Relaxed surfaces of GdAu15Se16 (P2/m)

Miller indices refer to the conventional cell with roughly a = 8.2 Å, b = 7.5 Å, c = 12.8 Å, beta = 105.8°. A slab's termination, or an adsorbate's site, needn't be the most stable one. Unless it was free, the lattice is the bulk crystal's, which may come from another functional.

A (100) slab (30 Au, 2 Gd and 32 Se atoms, net moment 14 μB), relaxed in r2SCAN+rVV10 with the first 28 atoms held:
64
Lattice="7.4105 0 0 0 12.6746 0 0 0 30.3338" pbc="T T F"
Se 1.847 7.447 11.844
Se 5.563 7.447 11.844
Gd 0 0 13.124
Au 3.705 0 13.124
Au 1.848 3.183 13.096
Au 5.562 3.183 13.096
Au 0 6.337 13.124
Au 3.705 6.337 13.124
Au 1.848 9.492 13.153
Au 5.562 9.492 13.153
Se 1.847 5.227 14.405
Se 5.563 5.227 14.405
Se 2.044 11.433 14.586
Se 5.367 11.433 14.586
Se 0 1.964 15.747
Se 3.705 1.997 15.793
Se 3.705 8.52 16.015
Se 0 8.575 15.982
Au 0 4.12 16.924
Au 3.705 4.11 16.969
Au 1.854 0.999 17.153
Au 5.556 0.999 17.153
Au 1.84 7.337 17.153
Au 5.571 7.337 17.153
Au 3.705 10.564 17.337
Au 0 10.553 17.382
Se 0 6.099 18.324
Se 3.705 6.153 18.291
Se 3.705 6.512 7.737
Se 3.705 12.589 7.684
Se 0 0.082 7.799
Se 0 6.676 7.878
Au 3.705 2.056 8.806
Au 0 2.152 9.048
Au 1.848 5.386 8.968
Au 5.562 5.386 8.968
Au 3.705 8.51 9.097
Au 1.854 11.67 9.086
Au 5.556 11.67 9.086
Au 0 8.582 9.359
Se 3.705 4.134 10.052
Se 0 4.258 10.228
Se 3.705 10.568 10.359
Se 0 10.743 10.506
Se 2.047 1.245 11.66
Se 5.363 1.245 11.66
Se 0 0.005 18.498
Se 3.705 0.012 18.515
Se 1.989 3.295 19.918
Se 5.422 3.295 19.918
Se 1.853 9.626 20
Se 5.557 9.626 20
Gd 0 1.538 20.976
Au 1.851 5.341 21.184
Au 5.56 5.341 21.184
Au 3.705 8.482 21.24
Au 3.705 2.123 21.348
Au 0 8.506 21.254
Au 1.976 11.648 21.356
Au 5.434 11.648 21.356
Se 1.849 7.366 22.49
Se 5.562 7.366 22.49
Se 2.029 0.926 22.81
Se 5.381 0.926 22.81

A (10-2) slab (45 Au, 3 Gd and 48 Se atoms, net moment 21.1 μB), relaxed in r2SCAN+rVV10 with the first 48 atoms held:
96
Lattice="7.4105 0 0 0 18.3025 0 0 0 32.1194" pbc="T T F"
Se 0 16.616 12.735
Se 3.705 16.67 12.767
Se 3.705 7.412 13.036
Se 0 7.387 13.087
Au 1.848 4.475 13.271
Au 5.562 4.475 13.271
Au 1.854 9.082 13.27
Au 5.556 9.082 13.27
Au 1.848 13.69 13.269
Au 5.562 13.69 13.269
Au 1.84 18.234 13.27
Au 5.571 18.234 13.27
Se 0 10.777 13.453
Se 3.705 10.753 13.503
Se 0 1.549 13.805
Se 3.705 1.494 13.772
Se 2.044 4.133 15.66
Se 5.367 4.133 15.66
Se 1.847 13.507 15.689
Se 5.563 13.507 15.689
Au 3.705 10.719 15.921
Au 0 10.763 15.909
Gd 0 6.009 16.06
Au 3.705 6.009 16.06
Au 0 15.16 16.06
Au 3.705 15.16 16.06
Au 0 1.255 16.21
Au 3.705 1.299 16.198
Se 1.847 16.814 16.43
Se 5.563 16.814 16.43
Se 2.044 7.885 16.459
Se 5.367 7.885 16.459
Se 0 10.469 18.315
Se 3.705 10.524 18.347
Se 3.705 1.265 18.616
Se 0 1.241 18.666
Au 1.854 2.936 18.85
Au 5.556 2.936 18.85
Au 1.848 7.543 18.849
Au 5.562 7.543 18.849
Au 1.84 12.087 18.85
Au 5.571 12.087 18.85
Au 1.848 16.63 18.851
Au 5.562 16.63 18.851
Se 0 4.631 19.033
Se 3.705 4.606 19.083
Se 0 13.705 19.385
Se 3.705 13.65 19.352
Se 3.574 16.665 7.917
Se 4.004 7.183 8.159
Se 6.941 7.342 8.218
Se 6.505 18.001 8.22
Au 1.564 17.893 8.341
Au 3.305 9.533 8.51
Se 1.881 11.649 8.511
Au 0.515 9.563 8.679
Se 5.702 1.966 8.85
Se 5.473 11.065 9.008
Au 1.767 6.801 9.201
Se 1.863 1.438 10.015
Au 3.685 12.583 10.032
Au 0.024 3.074 10.2
Au 3.821 2.946 10.279
Au 3.74 16.759 10.332
Au 6.845 17.162 10.456
Au 4.049 7.396 10.627
Au 6.926 7.347 10.677
Se 5.584 4.645 10.834
Gd 0.007 12.019 10.775
Se 1.93 4.5 10.877
Se 1.871 14.134 10.891
Se 5.514 14.055 10.878
Se 5.481 7.518 21.242
Se 5.54 16.187 21.228
Se 1.896 16.265 21.242
Gd 7.403 -0.001 21.344
Se 1.827 7.373 21.285
Au 0.485 4.671 21.442
Au 3.361 4.622 21.493
Au 0.566 13.159 21.663
Au 3.59 9.072 21.84
Au 3.671 13.562 21.787
Au 7.387 8.944 21.92
Se 5.547 10.58 22.104
Au 3.725 17.737 22.088
Au 5.643 5.218 22.918
Se 1.937 0.953 23.111
Se 1.708 10.052 23.269
Au 6.896 2.455 23.441
Se 5.53 0.369 23.608
Au 4.105 2.485 23.609
Au 5.847 12.427 23.778
Se 0.47 4.676 23.901
Se 0.905 12.32 23.899
Se 3.407 4.835 23.96
Se 3.837 13.656 24.202

A (101) slab (30 Au, 2 Gd and 32 Se atoms, net moment 13.6 μB), relaxed in r2SCAN+rVV10 with the first 36 atoms held:
64
Lattice="7.4105 0 0 0 16.74 0 0 0 31.0822" pbc="T T F"
Au 1.854 2.815 12.619
Au 5.556 2.815 12.619
Au 0 11.185 12.619
Au 3.705 11.185 12.619
Se 2.044 6.015 13.791
Se 5.367 6.015 13.791
Se 0 14.522 14.048
Au 1.848 8.406 14.112
Au 5.562 8.406 14.112
Se 3.705 14.49 14.102
Au 0 0.19 14.322
Au 3.705 0.177 14.278
Se 0 2.646 14.316
Se 3.705 2.595 14.292
Se 1.847 10.828 14.276
Se 5.563 10.828 14.276
Gd 0 5.63 15.67
Au 3.705 5.63 15.67
Au 1.84 14 15.67
Au 5.571 14 15.67
Se 0 8.615 17.023
Se 3.705 8.665 17.048
Au 0 11.071 17.017
Se 1.847 0.432 17.063
Se 5.563 0.432 17.063
Au 3.705 11.083 17.062
Au 1.848 2.854 17.227
Au 5.562 2.854 17.227
Se 3.705 13.51 17.237
Se 0 13.479 17.292
Se 2.044 5.246 17.549
Se 5.367 5.246 17.549
Au 0 0.075 18.72
Au 3.705 0.075 18.72
Au 1.854 8.445 18.72
Au 5.556 8.445 18.72
Se 2.027 0.282 7.934
Se 5.383 0.282 7.934
Au 1.352 2.032 9.53
Au 6.059 2.032 9.53
Gd 0 15.794 9.541
Au 3.705 16.445 9.7
Se 3.705 3.035 10.772
Se 1.845 11.405 10.945
Se 5.566 11.405 10.945
Se 0 3.63 10.991
Au 1.873 13.805 11.206
Au 5.538 13.805 11.206
Se 1.961 16.202 11.525
Se 5.45 16.202 11.525
Au 3.705 5.158 11.954
Se 0 3.519 20.16
Se 1.83 16.069 20.243
Se 5.581 16.069 20.243
Se 3.705 3.556 20.283
Au 0 5.914 20.271
Au 3.705 5.969 20.432
Se 0 8.324 20.391
Se 3.705 8.377 20.393
Au 0 0.64 21.621
Au 1.851 3.062 21.837
Au 5.56 3.062 21.837
Se 0 2.39 23.388
Se 3.705 2.602 23.381
